Relaxed structures: P63/mmc Cd(0001) on Pn-3m Cu2O(111)

4 cells of Cd(0001) on 1 of Cu2O(111), with [1-210] along [10-1]; the film is strained by +0.6% and +0.6% in the plane and −1.6% along its normal. The learned potential PET-MAD placed the film on the substrate, for up to three pairs of terminations. DFT then relaxed up to 6 Å on each side of the interface, with the rest of the substrate held and the rest of the film rigid, and the same atoms of each slab alone.

The interface (Cd20Cu36O18), relaxed in r2SCAN+rVV10:
74
Lattice="5.996 0 0 -2.998 5.1927 0 0 0 48" pbc="T T F"
O 2.999 1.243 7.32
Cu 1.519 0.443 7.975
Cu 4.487 0.474 7.991
Cu 2.973 2.923 7.987
Cu 0.066 2.376 8.204
O 2.997 4.707 8.477
O -0.016 3.453 9.766
Cu 3.002 4.97 10.316
Cu -0.008 5.177 10.345
Cu -1.496 2.603 10.431
Cu 1.473 2.617 10.438
O 2.985 1.713 10.952
O 0 0 12.15
Cu 0 1.731 12.762
Cu 2.998 1.731 12.762
Cu -1.499 4.327 12.762
Cu 1.499 4.327 12.762
O 0 3.462 13.374
O 2.998 1.731 14.598
Cu 1.499 0.865 15.21
Cu 4.497 0.865 15.21
Cu 0 3.462 15.21
Cu 2.998 3.462 15.21
O 0 0 15.822
O 0 3.462 17.046
Cu 0 0 17.658
Cu 2.998 0 17.658
Cu -1.499 2.596 17.658
Cu 1.499 2.596 17.658
O 2.998 1.731 18.27
O 0 0 19.494
Cu 0 1.731 20.106
Cu 2.998 1.731 20.106
Cu -1.499 4.327 20.106
Cu 1.499 4.327 20.106
O 0 3.462 20.718
O 2.998 1.731 21.942
Cu 1.499 0.865 22.553
Cu 4.497 0.865 22.553
Cu 0 3.462 22.553
Cu 2.998 3.462 22.553
O 0 0 23.102
O -0.002 3.459 24.391
Cu 0.001 0.004 24.914
Cu 2.995 0.017 25.019
Cu 1.514 2.583 25.018
Cu 4.477 2.584 25.018
O 2.995 1.728 25.727
O 0.003 0.003 26.724
Cu -0.005 1.75 27.263
Cu -1.483 4.31 27.25
Cu 1.487 4.322 27.258
Cu 3.018 1.765 27.684
O 0.005 3.464 27.861
Cd 1.513 0.876 29.779
Cd 4.52 0.874 29.768
Cd 3.016 3.481 29.794
Cd 0.012 3.48 30.184
Cd 0.028 0.009 32.61
Cd 3.027 0.038 32.613
Cd 1.55 2.591 32.581
Cd 4.5 2.589 32.61
Cd 1.532 0.872 35.326
Cd 4.53 0.872 35.326
Cd 0.033 3.468 35.326
Cd 3.031 3.468 35.326
Cd 0.031 0.004 38.011
Cd 3.029 0.004 38.011
Cd -1.468 2.601 38.011
Cd 1.53 2.601 38.011
Cd 1.531 0.868 40.794
Cd 4.528 0.868 40.794
Cd 0.032 3.465 40.794
Cd 3.03 3.465 40.794

The strained slab of P63/mmc Cd(0001) alone (Cd20), relaxed in r2SCAN+rVV10:
20
Lattice="5.996 0 0 -2.998 5.1927 0 0 0 24" pbc="T T F"
Cd 1.513 0.884 6.57
Cd 4.511 0.884 6.57
Cd 0.014 3.481 6.57
Cd 3.012 3.481 6.57
Cd 0.022 0.016 9.301
Cd 3.02 0.016 9.301
Cd -1.477 2.612 9.301
Cd 1.521 2.612 9.301
Cd 1.522 0.881 11.995
Cd 4.52 0.881 11.995
Cd 0.023 3.478 11.995
Cd 3.021 3.478 11.995
Cd 0.021 0.014 14.68
Cd 3.019 0.014 14.68
Cd -1.478 2.61 14.68
Cd 1.52 2.61 14.68
Cd 1.52 0.878 17.462
Cd 4.518 0.878 17.462
Cd 0.021 3.474 17.462
Cd 3.019 3.474 17.462
